Relaxed structures from a DFT study of these cases:
- Mg in place of one Si atom in the top plane of the Ni/Si-terminated NiSi(111) surface; axes b < a < c
- Mg in place of one Si atom 0.3 Å below the Ni/Si-terminated NiSi(111) surface; axes b < a < c
- Mg in place of one Si atom 2.5 Å below the Ni/Si-terminated NiSi(111) surface; axes b < a < c
- Mg in place of one Si atom 4.9 Å below the Ni/Si-terminated NiSi(111) surface; axes b < a < c

They can include metastable forms, forms that only their symmetry keeps from distorting, and reference structures, such as a clean host or a free molecule. Many lattices were held, and may come from another functional. Learned potentials proposed many of the starting structures, and made any amorphous part.

A slab (1 Mg, 36 Ni and 39 Si atoms), relaxed in rev-vdW-DF2 with the first 26 atoms held:
76
Lattice="10.154 0 0 -0.47 7.5943 0 0 0 24.3" pbc="T T F"
Si 8.977 0.833 5.5
Si 3.665 4.63 5.5
Ni 1.128 0.699 5.714
Ni 5.97 4.496 5.714
Si 5.958 2.223 5.849
Si 0.646 6.02 5.849
Si 3.379 1.497 5.925
Si 8.221 5.294 5.925
Ni 8.209 3.022 6.06
Ni 2.897 6.819 6.06
Si 0.36 2.887 6.274
Si 5.202 6.684 6.274
Ni 7.278 0.711 7.01
Ni 1.966 4.508 7.01
Ni 4.285 3.147 7.279
Ni 9.127 6.944 7.279
Si 1.049 0.97 8.015
Si 5.891 4.768 8.015
Ni 3.354 0.836 8.229
Ni 8.196 4.633 8.229
Si 5.605 1.635 8.44
Si 8.184 2.361 8.365
Si 0.293 5.432 8.44
Si 2.872 6.158 8.365
Ni 0.281 3.159 8.575
Ni 5.123 6.956 8.575
Si 2.584 3.021 8.775
Si 7.427 6.818 8.771
Ni 4.187 4.652 9.549
Ni 9.506 0.853 9.554
Ni 6.497 3.296 9.8
Ni 1.18 7.09 9.802
Si 3.241 1.132 10.528
Si 8.082 4.937 10.525
Ni 5.564 1 10.743
Ni 0.246 4.8 10.753
Si 7.814 1.777 10.942
Si 0.224 2.528 10.888
Si 5.054 6.323 10.895
Si 2.498 5.579 10.958
Ni 2.471 3.307 11.094
Ni 7.309 7.098 11.083
Si 4.788 3.173 11.301
Si 9.632 6.977 11.327
Ni 1.538 1.021 12.045
Ni 6.37 4.815 12.037
Ni 8.685 3.456 12.273
Ni 3.381 7.253 12.287
Si 5.444 1.287 13.061
Si 0.132 5.072 13.085
Ni 7.753 1.156 13.226
Ni 2.438 4.946 13.25
Si 2.38 2.697 13.421
Si 7.26 6.476 13.394
Si 9.994 1.957 13.49
Si 4.659 5.747 13.525
Ni 4.666 3.47 13.573
Ni 9.519 7.263 13.614
Si 6.983 3.333 13.79
Si 1.688 7.112 13.803
Ni 3.698 1.198 14.495
Ni 8.564 4.982 14.55
Ni 5.62 7.414 14.789
Ni 0.746 3.62 14.893
Si 7.534 1.398 15.62
Ni 9.878 1.378 15.711
Ni 4.622 5.081 15.722
Si 2.272 5.232 15.673
Si 4.55 2.843 15.91
Ni 1.23 7.349 15.949
Si 2.028 2.016 15.969
Ni 6.728 3.606 15.991
Si 6.825 5.896 16.006
Si 9.193 6.752 15.98
Si 8.978 3.39 16.234
Mg 3.765 7.367 16.573

A slab (1 Mg, 36 Ni and 39 Si atoms), relaxed in rev-vdW-DF2 with the first 26 atoms held:
76
Lattice="10.154 0 0 -0.47 7.5943 0 0 0 24.3" pbc="T T F"
Si 8.977 0.833 5.5
Si 3.665 4.63 5.5
Ni 1.128 0.699 5.714
Ni 5.97 4.496 5.714
Si 5.958 2.223 5.849
Si 0.646 6.02 5.849
Si 3.379 1.497 5.925
Si 8.221 5.294 5.925
Ni 8.209 3.022 6.06
Ni 2.897 6.819 6.06
Si 0.36 2.887 6.274
Si 5.202 6.684 6.274
Ni 7.278 0.711 7.01
Ni 1.966 4.508 7.01
Ni 4.285 3.147 7.279
Ni 9.127 6.944 7.279
Si 1.049 0.97 8.015
Si 5.891 4.768 8.015
Ni 3.354 0.836 8.229
Ni 8.196 4.633 8.229
Si 5.605 1.635 8.44
Si 8.184 2.361 8.365
Si 0.293 5.432 8.44
Si 2.872 6.158 8.365
Ni 0.281 3.159 8.575
Ni 5.123 6.956 8.575
Si 2.583 3.022 8.775
Si 7.426 6.814 8.769
Ni 4.187 4.652 9.549
Ni 9.504 0.848 9.55
Ni 6.499 3.297 9.801
Ni 1.172 7.09 9.808
Si 3.225 1.139 10.528
Si 8.09 4.931 10.527
Ni 5.55 0.998 10.725
Ni 0.252 4.803 10.775
Si 7.807 1.764 10.938
Si 0.213 2.526 10.896
Si 5.05 6.325 10.887
Si 2.498 5.579 10.95
Ni 2.465 3.307 11.096
Ni 7.302 7.09 11.076
Si 4.783 3.169 11.293
Si 9.623 6.982 11.336
Ni 6.372 4.81 12.037
Ni 1.525 1.032 12.058
Ni 8.682 3.433 12.264
Ni 3.355 7.259 12.283
Si 5.444 1.282 13.035
Si 0.091 5.094 13.103
Ni 7.755 1.123 13.228
Ni 2.406 4.954 13.238
Si 2.377 2.695 13.434
Si 7.271 6.461 13.407
Si 9.972 1.947 13.542
Si 4.657 5.74 13.46
Ni 4.653 3.466 13.564
Ni 9.497 7.261 13.611
Si 6.958 3.264 13.767
Si 1.651 7.148 13.829
Ni 3.76 1.218 14.528
Ni 8.485 4.867 14.502
Ni 5.567 7.421 14.795
Ni 0.725 3.675 14.896
Si 7.65 1.294 15.641
Si 2.278 5.246 15.646
Ni 4.647 5.158 15.69
Ni 10.012 1.342 15.755
Si 4.5 2.931 15.937
Si 6.872 5.884 15.929
Si 2.089 2.163 16.04
Ni 6.708 3.561 15.966
Ni 1.61 7.512 16.014
Si 3.79 7.2 16.232
Si 8.986 3.304 16.254
Mg 9.623 6.29 16.269

A slab (1 Mg, 36 Ni and 39 Si atoms), relaxed in rev-vdW-DF2 with the first 26 atoms held:
76
Lattice="10.154 0 0 -0.47 7.5943 0 0 0 24.3" pbc="T T F"
Si 8.977 0.833 5.5
Si 3.665 4.63 5.5
Ni 1.128 0.699 5.714
Ni 5.97 4.496 5.714
Si 5.958 2.223 5.849
Si 0.646 6.02 5.849
Si 3.379 1.497 5.925
Si 8.221 5.294 5.925
Ni 8.209 3.022 6.06
Ni 2.897 6.819 6.06
Si 0.36 2.887 6.274
Si 5.202 6.684 6.274
Ni 7.278 0.711 7.01
Ni 1.966 4.508 7.01
Ni 4.285 3.147 7.279
Ni 9.127 6.944 7.279
Si 1.049 0.97 8.015
Si 5.891 4.768 8.015
Ni 3.354 0.836 8.229
Ni 8.196 4.633 8.229
Si 5.605 1.635 8.44
Si 8.184 2.361 8.365
Si 0.293 5.432 8.44
Si 2.872 6.158 8.365
Ni 0.281 3.159 8.575
Ni 5.123 6.956 8.575
Si 2.586 3.025 8.775
Si 7.431 6.824 8.793
Ni 9.508 0.851 9.555
Ni 4.189 4.666 9.562
Ni 6.487 3.293 9.793
Ni 1.203 7.087 9.795
Si 3.255 1.139 10.523
Si 8.071 4.921 10.53
Ni 0.245 4.794 10.722
Ni 5.58 1.019 10.754
Si 0.19 2.551 10.873
Si 5.059 6.345 10.891
Si 7.817 1.781 10.957
Si 2.48 5.583 11.034
Ni 2.467 3.309 11.078
Ni 7.336 7.093 11.131
Si 4.775 3.182 11.311
Si 9.661 6.946 11.298
Ni 1.486 1.043 11.939
Ni 6.342 4.813 12.027
Ni 8.695 3.459 12.291
Ni 3.401 7.276 12.263
Si 5.428 1.293 13.079
Si 0.131 5.069 13.069
Ni 7.701 1.144 13.235
Ni 2.418 4.848 13.302
Si 9.997 1.894 13.442
Si 2.45 2.562 13.412
Si 7.127 6.439 13.44
Si 4.593 5.759 13.512
Ni 9.277 7.215 13.5
Ni 4.677 3.492 13.587
Si 6.974 3.313 13.782
Mg 1.556 7.232 13.982
Ni 8.555 4.948 14.536
Ni 3.86 1.26 14.671
Ni 0.756 3.558 14.853
Ni 5.556 7.407 14.897
Si 7.559 1.378 15.635
Ni 9.952 1.303 15.661
Si 2.25 5.115 15.73
Ni 4.642 5.174 15.77
Si 9.372 6.672 15.891
Si 2.056 2.003 16.043
Si 4.562 2.961 15.972
Ni 6.759 3.626 15.988
Si 6.931 5.914 16.033
Si 9.018 3.331 16.195
Si 3.611 7.147 16.212
Ni 1.366 7.325 16.39

A slab (1 Mg, 36 Ni and 39 Si atoms), relaxed in rev-vdW-DF2 with the first 26 atoms held:
76
Lattice="10.154 0 0 -0.47 7.5943 0 0 0 24.3" pbc="T T F"
Si 8.977 0.833 5.5
Si 3.665 4.63 5.5
Ni 1.128 0.699 5.714
Ni 5.97 4.496 5.714
Si 5.958 2.223 5.849
Si 0.646 6.02 5.849
Si 3.379 1.497 5.925
Si 8.221 5.294 5.925
Ni 8.209 3.022 6.06
Ni 2.897 6.819 6.06
Si 0.36 2.887 6.274
Si 5.202 6.684 6.274
Ni 7.278 0.711 7.01
Ni 1.966 4.508 7.01
Ni 4.285 3.147 7.279
Ni 9.127 6.944 7.279
Si 1.049 0.97 8.015
Si 5.891 4.768 8.015
Ni 3.354 0.836 8.229
Ni 8.196 4.633 8.229
Si 5.605 1.635 8.44
Si 8.184 2.361 8.365
Si 0.293 5.432 8.44
Si 2.872 6.158 8.365
Ni 0.281 3.159 8.575
Ni 5.123 6.956 8.575
Si 2.574 3.022 8.779
Si 7.437 6.801 8.779
Ni 9.462 0.869 9.452
Ni 4.166 4.634 9.537
Ni 1.212 7.086 9.748
Ni 6.5 3.284 9.813
Si 3.222 1.13 10.527
Si 8.078 4.922 10.53
Ni 5.517 0.994 10.739
Ni 0.234 4.71 10.762
Si 7.816 1.713 10.92
Si 0.255 2.424 10.887
Si 4.967 6.287 10.889
Si 2.422 5.569 10.959
Ni 7.108 7.047 11.028
Ni 2.475 3.302 11.095
Si 4.777 3.157 11.313
Mg 9.53 7.07 11.454
Ni 6.356 4.784 12.043
Ni 1.646 1.064 12.143
Ni 8.711 3.407 12.259
Ni 3.367 7.234 12.284
Si 5.456 1.253 13.066
Si 0.13 5.033 13.112
Ni 7.773 1.089 13.199
Ni 2.46 4.933 13.262
Si 7.284 6.441 13.396
Si 10.004 1.875 13.525
Si 2.418 2.711 13.464
Si 4.691 5.728 13.48
Ni 4.697 3.447 13.612
Si 7.017 3.276 13.754
Si 1.656 7.07 13.79
Ni 9.529 7.214 13.905
Ni 3.717 1.149 14.522
Ni 8.557 4.937 14.597
Ni 0.703 3.573 14.891
Ni 5.56 7.378 14.862
Si 7.548 1.351 15.619
Si 2.203 5.14 15.678
Ni 4.586 5.149 15.717
Ni 9.908 1.37 15.826
Ni 6.647 3.568 15.931
Si 2.053 2.052 16.038
Si 4.422 2.915 15.961
Si 6.869 5.858 16.027
Ni 1.318 7.359 15.99
Si 9.222 6.718 16.158
Si 3.597 7.14 16.195
Si 8.915 3.355 16.268
